Relaxed point defects in PtSiS (Pca21)

Each is one defect in a periodic cell, named by the atoms that it adds and removes. Nearby atoms may have rearranged, and its site needn't be the most stable one. Unless it was free, the lattice is the bulk crystal's, which may come from another functional.

One Pt vacancy (Pt15S16Si16, charge +2), relaxed in r2SCAN+rVV10:
47
Lattice="-5.7831 -5.8662 5.7308 5.7831 -5.8662 5.7308 -5.7831 5.8662 5.7308" pbc="T T T"
Pt -0.096 -1.404 2.822
Si -2.312 -0.754 3.491
S -2.27 -3.733 5.105
S 3.512 -3.739 5.136
S -5.158 -2.123 5.117
S 0.623 -2.006 5.108
S -2.25 2.11 5.128
S -5.167 3.75 5.132
Pt 0.048 -4.455 5.742
Pt -2.888 -1.416 5.725
Pt -5.755 1.418 5.74
Pt -5.726 -4.458 5.767
Si -3.476 -5.12 6.293
Si 2.238 -5.074 6.396
Si -6.345 -0.784 6.4
Si -3.496 0.832 6.354
Si -0.761 -1.153 6.499
S -3.536 -8 7.983
S 2.232 -7.984 7.988
S -0.646 -3.767 8.006
S -6.526 -3.639 8.005
S -3.532 -2.102 7.995
S -6.405 2.145 8.022
Si -5.12 -5.128 8.519
Pt -2.944 -4.453 8.545
Pt -0.064 -7.302 8.589
Pt 2.783 -4.452 8.63
Pt -5.826 -1.373 8.632
Pt -8.699 1.431 8.623
Pt -2.934 1.426 8.606
Pt -0.057 -1.411 8.651
Si -2.249 -6.659 9.199
Si 0.609 -5.127 9.257
Si -8.035 -0.773 9.267
Si -2.289 -0.741 9.262
Si -5.128 0.785 9.27
S -2.318 -3.69 10.794
S -5.158 -2.156 10.841
Pt -2.817 -7.279 11.457
Pt -8.612 -1.429 11.457
Pt -2.888 -1.381 11.463
Si -6.37 -0.833 12.057
Si -0.685 -0.79 12.055
Si -2.955 -5.145 12.192
S -3.529 -7.972 13.742
S -6.419 -3.778 13.668
Si -5.186 -5.046 14.937

One Pt vacancy (Pt15S16Si16, charge +4, atomic moments summing to 1.4 μB), relaxed in r2SCAN+rVV10:
47
Lattice="-5.7831 -5.8662 5.7308 5.7831 -5.8662 5.7308 -5.7831 5.8662 5.7308" pbc="T T T"
Pt -0.091 -1.414 2.825
Si -2.299 -0.766 3.492
S -2.267 -3.728 5.101
S 3.521 -3.738 5.131
S -5.149 -2.127 5.108
S 0.639 -2.007 5.098
S -2.315 2.123 5.134
S -5.167 3.754 5.131
Pt 0.045 -4.43 5.744
Pt -2.889 -1.429 5.725
Pt -5.758 1.418 5.74
Pt -5.731 -4.456 5.758
Si -3.478 -5.103 6.292
Si 2.234 -5.069 6.376
Si -6.35 -0.794 6.374
Si -3.522 0.799 6.385
Si -0.757 -1.183 6.493
S -3.539 -7.998 7.987
S 2.236 -7.979 7.988
S -0.638 -3.765 8.007
S -6.519 -3.646 7.996
S -3.529 -2.112 7.995
S -6.399 2.136 8.019
Si -5.103 -5.14 8.508
Pt -2.933 -4.451 8.548
Pt -0.065 -7.295 8.589
Pt 2.819 -4.448 8.626
Pt -5.819 -1.4 8.623
Pt -0.048 -1.417 8.647
Pt -8.693 1.44 8.62
Pt -2.941 1.417 8.611
Si -2.258 -6.661 9.207
Si 0.628 -5.11 9.258
Si -8.032 -0.775 9.263
Si -2.283 -0.755 9.262
Si -5.149 0.781 9.275
S -2.326 -3.695 10.791
S -5.162 -2.091 10.843
Pt -2.819 -7.288 11.463
Pt -8.613 -1.428 11.467
Pt -2.892 -1.389 11.476
Si -6.39 -0.787 12.085
Si -0.678 -0.792 12.064
Si -2.963 -5.152 12.193
S -3.526 -7.973 13.742
S -6.44 -3.749 13.685
Si -5.173 -5.055 14.923

One Pt vacancy (Pt15S16Si16, charge +3, atomic moments summing to 0.7 μB), loosely relaxed in r2SCAN+rVV10:
47
Lattice="-5.7831 -5.8662 5.7308 5.7831 -5.8662 5.7308 -5.7831 5.8662 5.7308" pbc="T T T"
Pt -0.094 -1.409 2.822
Si -2.306 -0.758 3.495
S -2.27 -3.732 5.105
S 3.512 -3.731 5.133
S -5.155 -2.122 5.113
S 0.631 -2.003 5.103
S -2.239 2.107 5.145
S -5.164 3.752 5.132
Pt 0.039 -4.442 5.742
Pt -2.891 -1.421 5.725
Pt -5.751 1.421 5.741
Pt -5.73 -4.454 5.759
Si -3.475 -5.116 6.295
Si 2.229 -5.073 6.376
Si -6.348 -0.787 6.389
Si -3.51 0.818 6.363
Si -0.763 -1.169 6.495
S -3.539 -8.001 7.985
S 2.236 -7.982 7.987
S -0.64 -3.766 8.006
S -6.52 -3.648 8.002
S -3.531 -2.109 7.995
S -6.408 2.14 8.017
Si -5.108 -5.137 8.522
Pt -2.94 -4.448 8.548
Pt -0.063 -7.298 8.587
Pt 2.804 -4.448 8.63
Pt -5.824 -1.393 8.63
Pt -0.055 -1.414 8.647
Pt -8.699 1.437 8.62
Pt -2.954 1.421 8.61
Si -2.249 -6.654 9.198
Si 0.621 -5.119 9.258
Si -8.035 -0.776 9.264
Si -2.288 -0.747 9.259
Si -5.156 0.78 9.273
S -2.313 -3.684 10.793
S -5.155 -2.139 10.849
Pt -2.818 -7.277 11.458
Pt -8.616 -1.435 11.46
Pt -2.887 -1.383 11.467
Si -6.379 -0.814 12.065
Si -0.676 -0.791 12.06
Si -2.952 -5.141 12.189
S -3.528 -7.975 13.741
S -6.451 -3.755 13.693
Si -5.173 -5.056 14.917

One Pt vacancy (Pt15S16Si16, charge +1, atomic moments summing to 0.5 μB), loosely relaxed in r2SCAN+rVV10:
47
Lattice="-5.7831 -5.8662 5.7308 5.7831 -5.8662 5.7308 -5.7831 5.8662 5.7308" pbc="T T T"
Pt -0.085 -1.42 2.832
Si -2.296 -0.76 3.506
S 3.523 -3.757 5.141
S -2.254 -3.724 5.107
S -5.143 -2.129 5.127
S 0.62 -2.072 5.121
S -2.244 2.117 5.125
S -5.166 3.737 5.13
Pt 0.052 -4.456 5.74
Pt -2.84 -1.389 5.737
Pt -5.745 1.404 5.74
Pt -5.722 -4.465 5.768
Si -3.466 -5.113 6.292
Si -3.488 0.829 6.35
Si 2.24 -5.087 6.391
Si -6.366 -0.787 6.387
Si -0.646 -0.842 6.433
S -3.53 -8.002 7.983
S 2.237 -7.982 7.994
S -0.635 -3.756 8.007
S -6.51 -3.653 8.011
S -3.522 -2.102 7.985
S -6.416 2.129 8.015
Si -5.11 -5.144 8.549
Pt -0.066 -7.299 8.592
Pt -2.935 -4.457 8.553
Pt 2.792 -4.462 8.626
Pt -5.83 -1.375 8.627
Pt -0.066 -1.408 8.629
Pt -2.935 1.419 8.607
Si -2.248 -6.666 9.21
Si 0.606 -5.123 9.252
Si -8.043 -0.775 9.259
Si -2.282 -0.758 9.25
Si -5.134 0.784 9.265
S -2.33 -3.736 10.829
S -5.157 -2.158 10.843
Pt -2.823 -7.296 11.456
Pt -8.612 -1.43 11.455
Pt -2.88 -1.395 11.462
Si -6.369 -0.825 12.062
Si -0.673 -0.805 12.057
Si -3.197 -5.166 12.18
S -3.532 -7.981 13.737
S -6.426 -3.764 13.681
Pt -2.944 -4.442 14.348
Si -5.201 -5.058 14.943

One Pt vacancy (Pt15S16Si16, charge +5, atomic moments summing to 0.7 μB), relaxed in r2SCAN+rVV10:
47
Lattice="-5.7831 -5.8662 5.7308 5.7831 -5.8662 5.7308 -5.7831 5.8662 5.7308" pbc="T T T"
Pt -0.089 -1.414 2.829
Si -2.299 -0.767 3.498
S -2.266 -3.726 5.098
S 3.526 -3.743 5.129
S -5.142 -2.135 5.106
S 0.644 -1.996 5.092
S -2.346 2.124 5.126
S -5.171 3.756 5.13
Pt -2.887 -1.435 5.724
Pt -5.759 1.414 5.742
Pt -5.731 -4.453 5.764
Pt 0.037 -4.413 5.75
Si -3.474 -5.099 6.292
Si 2.231 -5.059 6.379
Si -6.35 -0.805 6.363
Si -3.523 0.787 6.394
Si -0.755 -1.186 6.492
S -3.536 -8.001 7.985
S 2.24 -7.969 7.985
S -0.638 -3.772 8.011
S -6.527 -3.637 7.996
S -3.525 -2.119 7.991
S -6.391 2.135 8.017
Si -5.099 -5.133 8.484
Pt -2.928 -4.451 8.548
Pt -0.067 -7.306 8.597
Pt 2.82 -4.443 8.631
Pt -5.808 -1.414 8.623
Pt -0.037 -1.425 8.645
Pt -8.688 1.441 8.618
Pt -2.931 1.411 8.614
Si -2.265 -6.664 9.204
Si 0.629 -5.119 9.26
Si -8.029 -0.782 9.264
Si -2.272 -0.764 9.254
Si -5.16 0.791 9.286
S -2.332 -3.697 10.789
S -5.16 -2.033 10.836
Pt -2.818 -7.296 11.462
Pt -8.615 -1.428 11.469
Pt -2.902 -1.39 11.478
Si -6.405 -0.769 12.109
Si -0.679 -0.794 12.069
Si -2.97 -5.158 12.191
S -3.524 -7.971 13.738
S -6.429 -3.764 13.675
Si -5.179 -5.059 14.928

One Si vacancy (Pt16S16Si15, charge +2), loosely relaxed in r2SCAN+rVV10:
47
Lattice="-5.7831 -5.8662 5.7308 5.7831 -5.8662 5.7308 -5.7831 5.8662 5.7308" pbc="T T T"
Pt -0.085 -1.453 2.851
Si -2.264 -0.757 3.423
S -2.281 -3.757 5.093
S 3.507 -3.791 5.096
S 0.611 -2.164 5.093
S -5.139 -2.148 5.143
S -2.275 2.093 5.092
Pt -2.838 -1.421 5.645
Pt -5.744 -4.489 5.707
Pt 0.026 -4.481 5.704
Si -3.537 -5.131 6.343
Si -0.643 -0.791 6.303
Si -3.557 0.74 6.301
Si 2.233 -5.09 6.354
S 2.236 -7.975 7.899
S -0.692 -3.765 7.938
S -6.455 2.105 7.938
S -3.545 -8.099 7.969
S -6.362 -3.759 7.963
Pt -0.076 -7.299 8.559
Pt -2.949 -4.576 8.585
Pt 2.796 -4.458 8.579
Pt -5.944 -1.421 8.585
Pt -0.103 -1.419 8.562
Pt -2.992 1.342 8.556
S -2.397 -0.922 9.114
Si -2.277 -6.751 9.225
Si -5.165 -5.152 9.229
Si 0.563 -5.1 9.199
Si -8.128 -0.748 9.22
Si -5.242 0.755 9.208
S -2.279 -3.798 10.801
S -5.168 -2.159 10.79
S 0.595 -2.147 10.823
Pt -2.875 -7.306 11.438
Pt -5.744 -4.482 11.43
Pt 0.022 -4.476 11.427
Pt -8.629 -1.449 11.43
Pt -2.853 -1.411 11.442
Si -6.422 -0.807 12.047
Si -0.674 -6.654 12.077
Si -3.544 -5.111 12.054
Si -0.632 -0.795 12.082
S -3.616 -7.962 13.713
S -6.44 -3.773 13.69
Pt -2.975 -4.463 14.284
Si -5.183 -5.099 14.942

One Si vacancy (Pt16S16Si15, charge -4), loosely relaxed in r2SCAN+rVV10:
47
Lattice="-5.7831 -5.8662 5.7308 5.7831 -5.8662 5.7308 -5.7831 5.8662 5.7308" pbc="T T T"
Pt -0.082 -1.386 2.832
Si -2.3 -0.815 3.512
S -2.264 -3.755 5.123
S 3.509 -3.769 5.077
S -5.161 -2.108 5.123
S 0.619 -2.106 5.116
S -2.274 2.104 5.114
Pt -5.73 -4.464 5.708
Pt 0.065 -4.464 5.723
Pt -5.721 1.403 5.717
Pt -2.828 -1.402 5.76
Si 2.287 -5.141 6.325
Si -3.533 -5.07 6.374
Si -6.392 -0.777 6.37
Si -0.634 -0.767 6.443
Si -3.514 0.769 6.432
S -3.555 -7.873 7.935
S -6.417 -3.759 7.981
S -0.631 -3.725 8
S -6.416 2.109 7.993
S 2.196 -8.059 8.078
S -3.452 -2.067 8.052
Pt -0.086 -7.276 8.596
Pt 2.828 -4.493 8.575
Pt -2.974 -4.425 8.582
Pt -5.813 -1.407 8.58
Pt -0.006 -1.422 8.572
Pt -2.968 1.43 8.589
Si -2.298 -6.6 9.203
Si -5.164 -5.083 9.211
Si 0.62 -5.097 9.214
Si -8.034 -0.8 9.191
Si -5.079 0.754 9.222
S -5.133 -2.098 10.838
S 0.62 -2.101 10.818
S -2.277 -3.703 10.851
Pt -2.814 -7.273 11.437
Pt -5.73 -4.46 11.443
Pt -8.619 -1.373 11.434
Pt -2.849 -1.412 11.486
Si -0.697 -0.776 12.037
Si -3.512 -5.088 12.088
Si -6.4 -0.776 12.079
S -3.429 -8.045 13.67
S -6.451 -3.762 13.714
Pt -2.984 -4.485 14.335
Si -5.224 -5.151 14.934

One Si vacancy (Pt16S16Si15, charge +1, atomic moments summing to 0.6 μB), loosely relaxed in r2SCAN+rVV10:
47
Lattice="-5.7831 -5.8662 5.7308 5.7831 -5.8662 5.7308 -5.7831 5.8662 5.7308" pbc="T T T"
Pt -0.092 -1.442 2.838
Si -2.276 -0.77 3.451
S -2.289 -3.763 5.106
S 3.506 -3.783 5.099
S 0.603 -2.154 5.094
S -5.147 -2.144 5.133
S -2.284 2.082 5.094
Pt -5.742 -4.487 5.704
Pt 0.026 -4.483 5.7
Pt -2.855 -1.425 5.672
Si -3.536 -5.131 6.343
Si 2.237 -5.096 6.345
Si -0.666 -0.795 6.315
Si -3.563 0.719 6.323
S 2.24 -7.976 7.904
S -0.688 -3.77 7.941
S -6.452 2.106 7.94
S -3.534 -8.088 7.969
S -6.381 -3.755 7.955
Pt -0.076 -7.301 8.561
Pt -2.958 -4.558 8.578
Pt 2.802 -4.47 8.566
Pt -5.919 -1.417 8.574
Pt -0.089 -1.42 8.563
Pt -2.986 1.36 8.558
S -2.396 -0.923 9.109
Si -2.277 -6.736 9.223
Si -5.174 -5.139 9.217
Si 0.576 -5.106 9.198
Si -8.115 -0.758 9.219
Si -5.226 0.756 9.203
S -2.286 -3.791 10.797
S -5.16 -2.159 10.782
S 0.599 -2.144 10.828
Pt -2.877 -7.302 11.441
Pt -5.749 -4.484 11.428
Pt 0.02 -4.478 11.425
Pt -8.631 -1.454 11.43
Pt -2.857 -1.417 11.44
Si -6.418 -0.811 12.046
Si -0.665 -6.656 12.074
Si -3.545 -5.108 12.058
Si -0.641 -0.792 12.076
S -3.607 -7.966 13.704
S -6.435 -3.779 13.69
Pt -2.973 -4.461 14.289
Si -5.18 -5.104 14.941

One Si vacancy (Pt16S16Si15, charge -3, atomic moments summing to 0.8 μB), loosely relaxed in r2SCAN+rVV10:
47
Lattice="-5.7831 -5.8662 5.7308 5.7831 -5.8662 5.7308 -5.7831 5.8662 5.7308" pbc="T T T"
Pt -0.072 -1.398 2.841
Si -2.278 -0.794 3.52
S -2.267 -3.752 5.114
S 3.51 -3.767 5.09
S -5.151 -2.118 5.11
S 0.621 -2.108 5.118
S -2.277 2.107 5.116
Pt -5.733 -4.463 5.708
Pt 0.056 -4.458 5.727
Pt -5.726 1.404 5.719
Pt -2.827 -1.402 5.755
Si 2.272 -5.112 6.341
Si -3.535 -5.073 6.363
Si -6.389 -0.782 6.362
Si -0.633 -0.769 6.44
Si -3.521 0.768 6.421
S 2.227 -8.03 8.031
S -3.533 -7.913 7.953
S -6.416 -3.757 7.981
S -0.636 -3.725 7.997
S -6.415 2.108 7.989
S -3.454 -2.071 8.051
Pt -0.072 -7.273 8.582
Pt 2.832 -4.485 8.581
Pt -2.975 -4.439 8.574
Pt -5.812 -1.405 8.576
Pt -0.003 -1.426 8.572
Pt -2.982 1.427 8.598
Si -2.281 -6.609 9.214
Si -5.163 -5.086 9.214
Si 0.619 -5.091 9.216
Si -8.04 -0.795 9.197
Si -5.107 0.756 9.23
S -2.279 -3.711 10.842
S -5.149 -2.105 10.84
S 0.608 -2.106 10.823
Pt -2.813 -7.276 11.441
Pt -5.733 -4.461 11.445
Pt -8.629 -1.386 11.438
Pt -2.861 -1.4 11.491
Si -3.516 -5.093 12.08
Si -6.414 -0.773 12.076
Si -0.677 -0.775 12.061
S -3.438 -8.035 13.676
S -6.444 -3.761 13.714
Pt -2.98 -4.476 14.322
Si -5.218 -5.151 14.934

One S vacancy (Pt16S15Si16, charge +2), loosely relaxed in r2SCAN+rVV10:
47
Lattice="-5.7831 -5.8662 5.7308 5.7831 -5.8662 5.7308 -5.7831 5.8662 5.7308" pbc="T T T"
Pt -0.059 -1.431 2.868
Si -2.249 -0.759 3.432
S 3.523 -3.764 5.116
S -2.253 -3.741 5.112
S 0.635 -2.138 5.11
S -2.25 2.109 5.11
S -5.147 3.734 5.102
S -5.128 -2.127 5.167
Pt -5.717 -4.471 5.723
Pt 0.054 -4.458 5.724
Pt -2.819 -1.412 5.669
Pt -5.73 1.41 5.719
Si -0.632 -0.773 6.328
Si -3.529 0.747 6.324
Si -3.506 -5.102 6.363
Si 2.251 -5.088 6.372
Si -6.426 -0.766 6.373
Si -6.379 5.08 6.373
S -3.538 -8.002 7.965
S 2.238 -7.99 7.97
S -6.324 -3.743 7.983
S -0.661 -3.739 7.963
S -6.432 2.117 7.965
Pt -0.061 -7.277 8.584
Pt -2.92 -4.536 8.606
Pt 2.832 -4.453 8.593
Pt -5.919 -1.405 8.608
Pt -0.099 -1.418 8.58
Pt -2.98 1.373 8.571
Si -2.26 -6.713 9.238
Si -5.132 -5.13 9.25
Si 0.601 -5.085 9.226
Si -8.101 -0.745 9.229
Si -5.209 0.761 9.229
Si -2.096 -0.59 9.396
S -2.252 -3.772 10.826
S -5.132 -2.137 10.811
Pt -8.599 -1.42 11.443
Pt -2.829 -1.413 11.435
Pt -2.843 -7.28 11.453
Pt -5.717 -4.463 11.452
Si -3.519 -5.093 12.081
Si -6.394 -0.782 12.074
S -3.526 -7.983 13.708
S -6.426 -3.742 13.704
Pt -2.953 -4.454 14.309
Si -5.157 -5.078 14.949

One S vacancy (Pt16S15Si16, charge +1, atomic moments summing to 0.6 μB), loosely relaxed in r2SCAN+rVV10:
47
Lattice="-5.7831 -5.8662 5.7308 5.7831 -5.8662 5.7308 -5.7831 5.8662 5.7308" pbc="T T T"
Pt -0.059 -1.418 2.863
Si -2.255 -0.769 3.458
S 3.53 -3.762 5.109
S -2.252 -3.74 5.119
S 0.637 -2.13 5.113
S -2.252 2.109 5.116
S -5.149 3.743 5.102
S -5.12 -2.122 5.166
Pt -5.716 -4.464 5.725
Pt 0.063 -4.461 5.723
Pt -2.82 -1.412 5.706
Pt -5.727 1.411 5.72
Si -0.629 -0.773 6.338
Si -3.527 0.75 6.343
Si -3.506 -5.087 6.368
Si 2.266 -5.092 6.363
Si -6.411 -0.766 6.375
Si -6.394 5.09 6.359
S -3.528 -7.982 7.98
S 2.231 -8.003 7.982
S -6.356 -3.742 7.981
S -0.651 -3.748 7.967
S -6.426 2.12 7.972
Pt -0.057 -7.275 8.585
Pt -2.929 -4.499 8.605
Pt 2.837 -4.459 8.592
Pt -5.878 -1.401 8.6
Pt -0.098 -1.422 8.574
Pt -2.967 1.382 8.573
Si -2.257 -6.685 9.237
Si -5.14 -5.106 9.24
Si 0.613 -5.086 9.226
Si -8.078 -0.756 9.228
Si -2.248 -0.747 9.246
Si -5.183 0.767 9.224
S -2.253 -3.762 10.835
S -5.127 -2.133 10.817
Pt -8.602 -1.41 11.45
Pt -2.825 -1.408 11.442
Pt -2.832 -7.28 11.456
Pt -5.718 -4.457 11.453
Si -3.517 -5.094 12.083
Si -6.393 -0.781 12.075
S -3.519 -7.982 13.717
S -6.424 -3.746 13.711
Pt -2.956 -4.461 14.313
Si -5.17 -5.096 14.954

One S vacancy (Pt16S15Si16, charge -1, atomic moments summing to 0.7 μB), loosely relaxed in r2SCAN+rVV10:
47
Lattice="-5.7831 -5.8662 5.7308 5.7831 -5.8662 5.7308 -5.7831 5.8662 5.7308" pbc="T T T"
Pt -0.061 -1.4 2.842
Si -2.263 -0.776 3.479
S 3.533 -3.754 5.112
S -2.254 -3.733 5.139
S 0.636 -2.117 5.116
S -2.252 2.112 5.113
S -5.147 3.752 5.112
S -5.109 -2.118 5.177
Pt -5.717 -4.468 5.722
Pt 0.069 -4.466 5.721
Pt -2.816 -1.393 5.726
Pt -5.717 1.405 5.724
Si 2.285 -5.101 6.346
Si -3.509 -5.075 6.379
Si -6.393 -0.772 6.388
Si -0.643 -0.775 6.361
Si -3.512 0.745 6.369
S -3.497 -7.958 8.003
S 2.235 -8.014 7.997
S -0.644 -3.76 7.974
S -6.382 -3.746 7.97
S -6.414 2.123 7.982
Pt -0.044 -7.272 8.595
Pt -2.936 -4.455 8.607
Pt 2.846 -4.465 8.57
Pt -5.834 -1.396 8.607
Pt -0.099 -1.424 8.569
Pt -2.957 1.391 8.571
Si -2.455 -0.932 9.047
Si -2.246 -6.65 9.239
Si -5.145 -5.086 9.221
Si 0.637 -5.089 9.226
Si -8.056 -0.761 9.229
Si -5.144 0.771 9.222
S -2.251 -3.753 10.846
S -5.131 -2.132 10.834
Pt -2.836 -1.406 11.427
Pt -2.825 -7.266 11.464
Pt -5.721 -4.464 11.451
Pt -8.598 -1.4 11.461
Si -3.514 -5.086 12.095
Si -6.388 -0.781 12.087
Si -0.641 -0.776 12.07
S -3.517 -7.958 13.731
S -6.418 -3.755 13.717
Pt -2.957 -4.46 14.326
Si -5.183 -5.116 14.952

One interstitial Pt atom (Pt17S16Si16, charge +2), loosely relaxed in r2SCAN+rVV10:
49
Lattice="-5.7831 -5.8662 5.7308 5.7831 -5.8662 5.7308 -5.7831 5.8662 5.7308" pbc="T T T"
Pt -0.235 -1.461 2.974
Si -2.378 -0.746 3.527
S -2.214 -3.567 4.965
S 3.438 -3.733 5.089
S 0.578 -2.091 5.131
S -2.3 2.09 5.105
Pt 0.046 -4.433 5.724
Pt -5.767 1.426 5.737
Pt -2.9 -1.37 5.751
Si -2.568 -5.066 6.337
Si 2.24 -5.102 6.375
Si -0.689 -0.743 6.391
Si -3.576 0.789 6.381
Pt -4.453 -5.926 7.166
S -3.428 -7.958 8.017
S 2.215 -7.999 7.982
S -6.515 -3.674 7.985
S -0.596 -3.721 8.008
S -3.558 -2.126 7.978
S -6.452 2.12 7.974
Pt -0.045 -7.279 8.617
Pt 2.792 -4.444 8.593
Pt -5.876 -1.391 8.574
Pt -0.106 -1.388 8.594
Pt -2.981 1.399 8.6
Pt -2.827 -4.413 8.67
Si -5.26 -5.043 9.239
Si -8.067 -0.769 9.158
Si -2.322 -0.788 9.213
Si -5.19 0.777 9.209
Si -2.201 -6.624 9.314
Si 0.616 -5.101 9.267
S -5.155 -2.135 10.802
S 0.59 -2.125 10.815
S 0.574 -7.98 10.862
S -2.297 -3.746 10.884
Pt -0.181 -10.26 11.434
Pt -8.465 -1.464 11.376
Pt -2.912 -1.429 11.444
Pt -2.881 -7.263 11.474
Pt -5.772 -4.443 11.463
Si -0.76 -0.797 11.987
Si -0.663 -6.62 12.098
Si -3.583 -5.101 12.109
Si -6.282 -0.822 12.105
S -3.581 -7.981 13.71
S -6.454 -3.743 13.703
Pt -3.018 -4.462 14.314
Si -5.239 -5.071 14.988

One interstitial Pt atom (Pt17S16Si16, charge +4), loosely relaxed in r2SCAN+rVV10:
49
Lattice="-5.7831 -5.8662 5.7308 5.7831 -5.8662 5.7308 -5.7831 5.8662 5.7308" pbc="T T T"
Pt -0.035 -1.412 2.889
Pt -2.898 1.387 2.919
Si -2.246 -0.798 3.547
S -2.289 -3.703 5.127
S 3.541 -3.734 5.133
S 0.67 -2.109 5.134
S -2.255 2.096 5.146
S -5.137 -2.115 5.216
S -5.157 3.761 5.153
Pt 0.177 -4.362 5.663
Pt -5.773 -4.426 5.752
Pt -2.834 -1.434 5.787
Pt -5.714 1.427 5.799
Si -3.631 -5.046 6.35
Si 2.358 -5.09 6.403
Si -0.649 -0.798 6.425
Si -6.448 -0.728 6.418
Si -3.498 0.763 6.41
Si -6.409 5.114 6.408
Pt -1.382 -5.731 7.194
S -3.526 -8.018 8.007
S 2.26 -7.983 8.031
S -6.423 -3.719 8.008
S -3.54 -2.114 8.039
S -6.441 2.146 8.016
S -0.404 -3.815 8.054
Pt -0.055 -1.386 8.647
Pt -2.919 1.414 8.612
Pt -3.062 -4.401 8.686
Pt -5.852 -1.403 8.654
Pt 0.005 -7.317 8.846
Si -8.188 -0.759 9.152
Si -5.106 0.843 9.154
Si -2.264 -6.731 9.325
Si -5.237 -5.099 9.28
Si -2.25 -0.752 9.291
Si 0.757 -5.143 9.401
S -4.975 -2.302 10.845
S -2.246 -3.756 10.888
Si -6.398 -0.801 10.998
Pt -8.71 -1.44 11.446
Pt -2.855 -7.284 11.523
Pt -5.74 -4.5 11.505
Pt -2.805 -1.41 11.508
Si -3.524 -5.095 12.132
S -3.549 -8.029 13.724
S -6.43 -3.733 13.734
Pt -2.977 -4.433 14.347
Si -5.19 -5.046 14.977

One interstitial Pt atom (Pt17S16Si16, charge -2), loosely relaxed in r2SCAN+rVV10:
49
Lattice="-5.7831 -5.8662 5.7308 5.7831 -5.8662 5.7308 -5.7831 5.8662 5.7308" pbc="T T T"
Pt -0.255 -1.463 2.941
Si -2.37 -0.759 3.517
S -2.238 -3.631 5.005
S 3.398 -3.688 5.065
S -5.186 -2.123 5.146
S 0.604 -2.054 5.13
S -2.296 2.034 5.096
Pt 0.12 -4.473 5.685
Pt -5.765 1.404 5.722
Pt -2.895 -1.39 5.756
Si 2.261 -5.096 6.342
Si -2.445 -5.176 6.442
Si -0.661 -0.74 6.374
Si -3.571 0.763 6.369
Pt -4.444 -5.842 7.147
S -3.493 -7.991 8.009
S 2.189 -7.979 7.978
S -6.515 -3.674 7.985
S -0.578 -3.671 7.988
S -3.528 -2.14 8.016
S -6.443 2.113 7.983
Pt -0.067 -7.279 8.626
Pt 2.779 -4.457 8.585
Pt -5.882 -1.386 8.564
Pt -0.079 -1.373 8.593
Pt -2.993 1.399 8.575
Pt -2.842 -4.402 8.749
Si 0.589 -5.087 9.231
Si -5.22 -5.034 9.211
Si -8.075 -0.766 9.189
Si -2.293 -0.775 9.226
Si -5.174 0.767 9.207
Si -2.249 -6.63 9.278
S 0.569 -2.171 10.797
S -5.184 -2.1 10.846
S -2.279 -3.714 10.937
Pt -8.535 -1.549 11.312
Pt -0.222 -10.247 11.4
Pt -5.765 -4.435 11.44
Pt -2.877 -1.417 11.447
Pt -2.885 -7.246 11.458
Si -0.692 -0.794 12.029
Si -0.664 -6.634 12.085
Si -3.58 -5.079 12.115
Si -6.413 -0.759 12.15
S -3.565 -7.965 13.696
S -6.469 -3.718 13.708
Pt -3.016 -4.453 14.32
Si -5.241 -5.052 15.011

One interstitial Pt atom (Pt17S16Si16, charge +3, atomic moments summing to 0.8 μB), loosely relaxed in r2SCAN+rVV10:
49
Lattice="-5.7831 -5.8662 5.7308 5.7831 -5.8662 5.7308 -5.7831 5.8662 5.7308" pbc="T T T"
Pt -0.053 -1.413 2.896
Pt -2.911 1.384 2.908
Si -2.255 -0.797 3.544
S -2.288 -3.711 5.135
S 3.545 -3.73 5.133
S 0.66 -2.088 5.145
S -2.252 2.098 5.139
S -5.128 -2.119 5.221
S -5.16 3.759 5.154
Pt 0.178 -4.369 5.613
Pt -5.767 -4.431 5.762
Pt -2.831 -1.425 5.784
Pt -5.712 1.422 5.795
Si -3.621 -5.056 6.379
Si 2.338 -5.089 6.383
Si -0.643 -0.784 6.425
Si -6.444 -0.736 6.414
Si -3.494 0.767 6.404
Si -6.408 5.111 6.418
Pt -1.369 -5.764 7.206
S -3.541 -8.013 8.012
S 2.255 -7.986 8.028
S -6.427 -3.727 8.013
S -3.517 -2.109 8.032
S -6.443 2.137 8.012
S -0.445 -3.813 8.06
Pt -5.84 -1.409 8.644
Pt -0.052 -1.381 8.646
Pt -2.913 1.419 8.606
Pt -3.061 -4.406 8.709
Pt -0.007 -7.317 8.86
Si -5.1 0.832 9.14
Si -8.175 -0.769 9.159
Si -2.295 -6.701 9.321
Si -5.223 -5.108 9.283
Si -2.245 -0.748 9.285
Si 0.739 -5.14 9.39
S -4.968 -2.303 10.824
S -2.242 -3.757 10.898
Si -6.369 -0.781 11.013
Pt -8.705 -1.447 11.442
Pt -2.851 -7.281 11.52
Pt -5.743 -4.491 11.508
Pt -2.799 -1.406 11.506
Si -3.527 -5.098 12.134
S -3.551 -8.03 13.728
S -6.425 -3.719 13.741
Pt -2.976 -4.441 14.35
Si -5.189 -5.045 14.982
